Relaxed structures: amorphous Sb53Se34Te13

A learned potential made each cell by melting and quenching, and DFT then relaxed it at 0 K.

A cell of the glass, with its volume free (Sb54Se35Te13), relaxed in r2SCAN+rVV10:
102
Lattice="14.9002 0 0 0 14.9002 0 0 0 14.9002" pbc="T T T"
Se 8.116 10.432 0.048
Sb 14.159 13.897 0.143
Sb 12.004 10.337 0.22
Sb 1.279 10.351 0.285
Sb 10.205 13.961 0.267
Sb 11.397 2.719 0.4
Se 2.361 5.621 0.371
Sb 3.726 14.245 1.101
Sb 1.26 0.829 1.318
Se 5.733 4.238 1.551
Sb 10.387 7.298 1.631
Se 14.507 11.746 1.707
Se 8.773 1.294 1.786
Se 12.224 14.712 1.834
Sb 13.011 5.922 1.861
Sb 9.112 11.834 2.048
Se 3.047 11.991 2.245
Se 6.73 12.96 2.211
Sb 5.364 10.746 2.294
Sb 8.225 4.281 2.351
Te 0.963 8.828 2.717
Sb 2.065 6.243 2.886
Se 8.223 6.904 2.964
Sb 11.734 3.664 3.137
Sb 5.469 1.539 3.229
Se 4.5 7.061 3.302
Se 11.315 9.162 3.307
Te 14.451 3.149 3.642
Se 3.389 3.069 3.781
Sb 0.192 0.401 3.953
Sb 9.353 1.309 4.313
Te 12.694 12.184 4.713
Se 4.205 14.566 4.679
Se 5.656 10.706 4.903
Se 8.968 13.711 4.876
Se 7.152 2.621 5.005
Sb 4.912 5.218 5.413
Te 13.14 6.345 5.534
Sb 2.448 1.374 5.591
Sb 10.906 8.217 5.676
Se 1.592 11.127 5.735
Sb 3.852 9.026 5.772
Sb 0.213 8.748 5.899
Sb 11.194 14.01 6.242
Se 2.472 5.817 6.278
Se 6.101 7.434 6.467
Sb 12.754 10.233 6.718
Sb 4.002 12.407 6.935
Se 11.336 3.552 7.009
Te 8.863 10.674 6.99
Sb 6.016 0.837 7.624
Sb 0.3 3.573 7.566
Se 6.413 13.162 7.703
Sb 0.376 12.302 7.875
Se 5.409 4.053 8.043
Se 8.56 1.184 8.146
Sb 12.882 5.299 8.207
Se 4.198 10.075 8.177
Te 9.144 6.628 8.531
Sb 10.646 12.293 8.523
Se 14.211 1.384 8.588
Se 2.439 13.838 8.609
Sb 0.248 7.968 8.721
Sb 11.612 1.713 8.772
Sb 2.772 6.509 8.793
Sb 5.921 6.38 8.889
Sb 7.997 9.244 9.275
Sb 2.114 3.882 9.85
Sb 1.177 10.381 9.91
Sb 11.803 9.267 9.995
Sb 9.244 14.415 10.038
Se 13.311 13.283 10.087
Sb 5.151 0.84 10.379
Sb 6.675 13.312 10.678
Sb 6.976 3.001 10.991
Te 11.458 3.448 11.058
Sb 9.576 5.599 11.148
Se 9.588 10.277 11.067
Sb 0.566 14.719 11.21
Se 0.41 4.778 11.545
Sb 13.683 11.001 11.476
Sb 4.642 9.888 11.645
Te 11.983 7.092 11.764
Se 6.662 8.267 12.121
Te 2.62 8.025 12.255
Sb 4.824 4.431 12.379
Se 2.545 1.546 12.501
Te 13.533 1.223 12.777
Se 1.187 12.694 12.893
Sb 3.788 13.501 13.175
Sb 7.863 1.824 13.518
Se 11.601 12.336 13.513
Te 7.043 14.003 13.502
Sb 0.709 3.069 13.564
Sb 6.296 6.388 13.929
Te 14.03 8.795 13.891
Se 4.647 11.113 13.917
Sb 9.825 8.743 13.995
Sb 5.236 2.494 14.492
Se 13.01 4.774 14.462
Te 9.417 4.763 14.719
Sb 3.855 7.692 14.791

A cell of the glass, with its volume free (Sb52Se33Te13), relaxed in r2SCAN+rVV10:
98
Lattice="14.5785 0 0 0 14.5785 0 0 0 14.5785" pbc="T T T"
Se 11.412 9.648 0.039
Sb 2.584 9.596 0.265
Te 5.22 12.411 0.357
Sb 13.189 12.201 0.52
Sb 7.603 2.848 0.583
Se 10.193 2.619 0.849
Sb 13.618 7.906 0.894
Se 0.765 5.848 1.449
Sb 3.049 7.03 1.574
Sb 14.231 0.064 1.732
Te 4.017 2.213 1.723
Se 7.427 5.199 1.764
Se 0.508 9.865 1.813
Se 8.297 11.603 1.905
Sb 11.267 5.029 2.095
Sb 7.709 0.696 2.474
Te 5.931 8.737 2.477
Sb 3.995 10.929 2.521
Se 9.648 7.943 2.874
Te 1.842 13.272 2.924
Sb 13.139 3.052 3.047
Sb 4.783 4.572 3.114
Sb 10.145 13.275 3.073
Sb 12.308 11.306 3.17
Sb 5.092 14.515 3.4
Sb 13.182 6.939 3.616
Sb 9.049 5.603 3.866
Sb 8.034 9.61 4.179
Sb 2.12 1.872 4.403
Te 11.575 1.201 4.454
Sb 8.864 2.338 4.529
Se 2.362 4.517 4.477
Sb 1.353 8.116 4.797
Se 6.137 12.126 4.765
Sb 4.943 7.504 5.027
Se 6.036 3.601 5.118
Sb 14.091 12.559 5.114
Te 11.914 8.825 5.487
Sb 13.84 4.357 5.606
Se 3.496 9.593 5.596
Sb 9.177 12.597 5.785
Sb 4.568 1.315 5.933
Se 7.194 8.019 6.149
Sb 14.407 9.956 6.493
Te 8.28 0.571 6.65
Se 11.438 4.754 6.596
Te 0.251 1.88 6.684
Sb 1.585 5.933 6.868
Sb 11.781 13.038 7.046
Se 3.277 13.509 7.015
Sb 5.644 12.708 7.267
Se 4.079 6.885 7.798
Sb 11.817 7.027 7.804
Sb 11.687 1.174 8.204
Se 3.35 3.275 8.318
Te 7.474 3.94 8.305
Se 9.422 10.001 8.334
Se 14.254 7.103 8.651
Se 4.964 10.361 8.742
Sb 2.315 10.058 8.927
Se 0.133 13.167 8.874
Sb 11.78 10.881 9.006
Sb 4.974 4.962 9.327
Se 5.776 0.453 9.662
Sb 14.231 0.991 9.809
Se 7.546 7.458 9.897
Sb 3.355 1.379 10.2
Se 12.098 3.894 10.227
Sb 9.953 5.646 10.175
Sb 8.777 13.157 10.392
Sb 10.008 1.085 10.545
Sb 7.347 2.337 10.644
Sb 2.643 7.842 10.78
Sb 8.624 9.629 10.874
Sb 1.028 11.818 10.917
Se 1.369 4.488 10.991
Se 11.138 12.208 11.142
Sb 5.885 10.967 11.195
Se 11.185 7.689 11.447
Sb 13.733 5.86 11.493
Se 3.219 13.022 11.557
Sb 6.441 6.592 12.137
Se 4.74 8.816 12.23
Se 4.279 2.665 12.304
Te 0.471 8.442 12.444
Te 13.568 0.237 12.51
Se 9.091 4.686 12.475
Sb 11.354 3.059 12.792
Te 7.653 13.804 12.904
Sb 2.252 3.985 13.385
Se 13.126 4.696 13.83
Te 7.746 8.486 13.803
Sb 10.36 7.316 13.927
Sb 1.264 0.932 14.091
Se 4.194 5.774 14.121
Sb 9.36 11.563 14.095
Sb 2.518 12.818 14.155
Se 10.975 13.548 14.562

A cell of the glass, with its volume free (Sb54Se35Te13), relaxed in r2SCAN+rVV10:
102
Lattice="14.7667 0 0 0 14.7667 0 0 0 14.7667" pbc="T T T"
Sb 4.643 0.59 0.039
Se 9.87 13.822 0.018
Sb 1.545 9.218 0.22
Se 11.543 10.299 0.202
Se 5.24 11.114 0.259
Te 0.472 1.135 0.537
Sb 8.524 5.509 0.953
Sb 2.871 2.665 1.051
Se 12.508 3.963 1.132
Sb 12.098 1.377 1.442
Sb 5.107 7.338 1.428
Sb 3.652 12.885 1.372
Sb 7.891 14.668 1.57
Se 5.288 4.734 1.711
Se 1.083 5.752 1.707
Sb 13.425 6.996 1.686
Sb 9.386 2.337 2.141
Se 14.218 9.343 2.409
Sb 11.187 10.123 2.738
Te 8.42 10.971 2.656
Se 10.329 7.647 2.864
Te 12.991 13.308 2.905
Se 5.281 1.522 3.329
Sb 0.22 3.876 3.298
Se 2.99 9.759 3.384
Se 5.282 12.62 3.417
Sb 0.825 12.244 3.573
Se 6.356 7.518 3.723
Sb 9.421 13.442 3.67
Se 1.852 14.664 3.962
Sb 13.007 1.047 4.276
Sb 5.151 5.241 4.337
Te 13.132 5.815 4.388
Sb 2.429 7.337 4.368
Sb 7.059 2.96 4.538
Te 10.288 1.688 4.755
Sb 4.195 14.333 5.082
Sb 14.575 8.075 5.417
Sb 4.592 10.133 5.381
Te 2.126 4.062 5.504
Sb 10.329 7.751 5.507
Te 11.961 11.599 5.845
Se 9.037 5.508 5.864
Se 8.434 9.512 5.874
Sb 0.613 11.308 6.327
Sb 7.956 13.769 6.371
Se 3.539 8.081 6.64
Se 3.162 12.029 6.672
Se 12.853 3.482 7.026
Sb 6.649 1.539 7.064
Sb 6.843 6.21 7.124
Sb 13.727 13.558 7.117
Sb 0.512 2.517 7.323
Sb 0.56 6.557 7.795
Se 10.031 14.424 7.797
Sb 12.522 5.864 8.042
Te 3.207 0.72 8.279
Sb 8.001 8.655 8.348
Sb 10.696 11.243 8.337
Sb 9.11 2.243 8.359
Sb 6.084 12.895 8.534
Se 11.491 8.761 8.669
Se 7.24 4.464 9.025
Sb 5.512 10.046 8.987
Sb 4.034 3.894 9.284
Se 12.797 12.499 9.389
Sb 0.994 14.246 9.403
Te 0.604 8.683 9.617
Sb 1.167 4.006 9.734
Se 13.014 1.635 9.861
Se 4.277 6.534 9.87
Sb 8.336 13.489 10.38
Se 1.891 12.082 10.458
Se 8.109 1.388 10.624
Sb 8.507 6.35 10.727
Te 12.508 5.637 10.868
Sb 4.793 0.138 11.012
Sb 0.445 1.659 11.298
Sb 12.053 8.631 11.25
Sb 11.787 14.645 11.372
Sb 6.823 9.656 11.546
Sb 1.851 7.011 11.552
Te 10.648 11.434 11.747
Sb 5.212 2.98 11.817
Sb 5.941 6.878 12.056
Sb 14.597 11.505 12.058
Sb 9.65 4.101 12.177
Sb 4.726 11.405 12.501
Se 6.697 13.463 12.517
Se 9.793 8.054 12.606
Se 13.805 13.863 12.811
Se 3.255 8.802 12.859
Se 3.003 14.536 12.901
Se 11.763 1.863 13.317
Te 2.927 3.925 13.254
Te 14.426 7.745 13.54
Sb 14.034 3.168 13.704
Se 7.756 3.653 14.026
Sb 10.842 6.022 13.985
Sb 9.238 11.326 14.284
Se 1.026 11.691 14.389
Se 7.283 7.663 14.762

A cell of the glass, with its volume free (Sb52Se33Te13), relaxed in r2SCAN+rVV10:
98
Lattice="14.6046 0 0 0 14.6046 0 0 0 14.6046" pbc="T T T"
Se 1.71 0.994 0.277
Sb 7.391 1.22 0.251
Sb 13.963 9.611 0.265
Se 12.442 1.073 0.402
Se 4.062 3.557 0.463
Sb 11.486 8.254 0.563
Se 13.91 4.986 0.787
Sb 6.567 3.954 0.875
Sb 1.099 13.12 0.852
Te 5.105 14.409 1.21
Sb 3.721 9.124 1.298
Te 11.847 11.929 1.406
Se 6.093 10.16 1.684
Sb 8.433 7.019 1.983
Sb 10.148 14.571 2.555
Sb 0.335 8.375 2.708
Sb 10.214 4.615 2.863
Se 4.458 7.085 2.977
Sb 9.407 9.553 3.062
Sb 0.986 2.25 3.217
Sb 5.371 11.99 3.437
Te 8.509 2.248 3.521
Se 12.407 3.014 3.491
Sb 12.723 6.628 3.546
Se 2.929 10.962 3.627
Te 14.549 14.293 3.846
Se 8.617 12.962 3.934
Sb 2.503 5.569 3.968
Sb 3.808 1.766 4.155
Te 13.848 10.45 4.261
Sb 6.948 6.516 4.416
Sb 11.994 0.745 4.689
Sb 11.568 8.849 4.942
Te 9.707 5.915 5.437
Sb 3.842 9.195 5.472
Se 0.739 3.475 5.598
Sb 8.076 8.904 5.583
Te 1.434 7.559 5.658
Se 6.298 10.863 5.712
Se 3.514 14.26 5.72
Sb 4.246 4.147 5.84
Sb 13.081 4.739 5.904
Sb 9.461 1.822 6.541
Sb 8.599 13.629 6.497
Se 7.142 3.036 6.743
Te 11.238 12.766 6.914
Sb 0.667 0.639 7.264
Se 2.895 10.852 7.305
Sb 4.602 0.618 7.94
Te 4.359 7.105 8.026
Sb 0.263 6.014 8.074
Sb 7.227 5.869 8.21
Se 13.411 2.155 8.332
Sb 2.836 4.555 8.393
Se 14.33 13.038 8.527
Te 11.25 8.634 8.699
Sb 5.043 10.857 8.769
Te 9.965 4.854 8.927
Sb 0.7 9.197 8.878
Se 2.402 1.571 9.021
Se 9.508 0.966 9.155
Sb 6.139 3.44 9.313
Se 8.469 11.207 9.521
Sb 11.026 11.476 9.523
Se 4.414 13.248 9.67
Sb 12.677 0.419 10.126
Se 7.375 7.598 10.232
Se 13.459 5.595 10.304
Sb 2.769 7.816 10.317
Sb 1.163 11.708 10.41
Sb 8.643 2.921 10.712
Sb 9.859 7.085 10.703
Sb 7.768 13.446 10.838
Sb 13.343 8.129 10.851
Se 4.119 9.911 11.031
Se 11.992 2.663 11.548
Se 5.16 5.025 11.635
Se 0.215 0.276 11.733
Se 13.695 11.131 11.838
Se 1.635 4.452 12.236
Sb 10.376 13.395 12.203
Se 6.544 1.29 12.415
Sb 3.861 2.956 12.535
Te 6.462 11.715 12.7
Sb 7.519 5.061 12.958
Te 10.133 9.568 13.005
Se 0.758 8.007 13.179
Sb 4.393 13.572 13.178
Sb 10.447 1.55 13.328
Sb 14.338 2.26 13.403
Sb 12.23 5.921 13.576
Sb 13.283 13.182 13.727
Se 4.539 7.607 13.868
Se 2.679 11.68 13.888
Sb 7.109 7.801 13.997
Se 10.216 4.491 14.342
Sb 1.628 5.863 14.437
Sb 9.381 11.913 14.499

A cell of the glass, with its volume free (Sb54Se35Te13), relaxed in r2SCAN+rVV10:
102
Lattice="14.841 0 0 0 14.841 0 0 0 14.841" pbc="T T T"
Te 5.903 7.783 0.199
Sb 9.798 9.984 0.529
Se 7.599 0.574 0.771
Se 7.814 11.57 0.83
Sb 4.771 14.154 1.016
Te 1.999 6.784 1.246
Sb 13.903 12.511 1.183
Se 8.076 4.385 1.286
Te 0.457 1.908 1.474
Sb 13.557 4.11 1.497
Sb 4.069 4.455 1.525
Se 2.252 13.736 1.56
Sb 5.208 10.303 2.072
Se 8.771 8.334 2.236
Sb 12.68 0.071 2.426
Sb 8.826 2.25 2.436
Sb 4.993 1.785 2.546
Sb 10.095 6.086 2.471
Sb 13.89 8.376 2.565
Sb 12.194 10.76 2.758
Se 2.551 10.132 2.88
Se 10.45 13.852 3.317
Sb 2.088 3.932 3.568
Se 5.287 12.613 3.681
Sb 2.729 12.59 3.871
Se 12.464 6.845 4.072
Se 6.967 1.836 4.249
Se 3.13 1.63 4.261
Te 8.171 5.95 4.611
Te 11.548 2.8 4.664
Sb 8.765 11.546 4.924
Sb 14.078 11.143 4.971
Sb 10.637 9.275 5.143
Se 3.678 5.339 5.215
Sb 3.441 8.748 5.253
Te 14.158 13.961 5.324
Sb 10.1 0.519 5.481
Se 0.947 8.048 5.476
Te 6.837 9.563 5.606
Se 0.438 2.253 5.969
Sb 1.557 5.767 6.61
Sb 8.673 3.584 6.657
Se 3.08 10.947 6.713
Sb 13.345 3.97 6.767
Sb 8.785 7.696 6.794
Sb 12.327 10.486 7.163
Sb 12.08 14.133 7.224
Se 3.449 0.42 7.325
Se 6.296 13.116 7.287
Se 4.769 7.762 7.606
Se 10.654 5.083 7.655
Sb 8.798 12.558 7.659
Se 6.713 4.846 7.901
Sb 13.559 7.972 7.9
Sb 2.117 2.667 7.971
Sb 5.357 10.607 7.957
Te 8.958 1.304 8.52
Sb 12.917 1.708 8.54
Sb 1.459 13.666 8.597
Se 8.54 10.272 8.941
Sb 2.83 6.731 8.981
Sb 1.124 9.053 9.243
Se 14.6 4.876 9.329
Sb 5.122 0.198 9.433
Sb 0.534 1.248 9.961
Se 12.028 7.963 10.011
Sb 6.801 3.621 10.188
Se 4.313 2.63 10.334
Sb 10.184 4.75 10.257
Se 3.388 13.249 10.323
Sb 10.883 1.927 10.58
Sb 6.848 7.781 10.623
Sb 10.579 10.498 10.601
Te 14.404 11.99 10.66
Se 10.192 13.128 11.085
Sb 12.868 5.499 11.163
Se 4.882 9.294 11.36
Se 0.662 7.921 11.554
Se 7.962 1.314 11.99
Se 6.287 12.935 12.069
Se 13.344 2.958 12.339
Te 3.65 5.457 12.385
Sb 6.515 5.575 12.484
Sb 8.94 8.817 12.518
Sb 12.876 14.06 12.455
Sb 13.702 9.499 12.613
Sb 1.546 12.24 12.767
Sb 8.52 13.788 13.059
Te 9.837 6.252 13.232
Sb 6.34 10.545 13.364
Sb 4.035 0.839 13.489
Sb 3.427 7.965 13.703
Se 0.382 14.378 13.681
Sb 6.528 2.305 13.97
Se 12.126 12.15 14.118
Sb 11.624 3.413 14.215
Sb 0.155 5.566 14.305
Sb 2.402 3.097 14.448
Se 0.621 10.33 14.36
Te 11.331 0.646 14.707
Se 4.168 11.258 14.695
Te 12.842 7.548 14.819
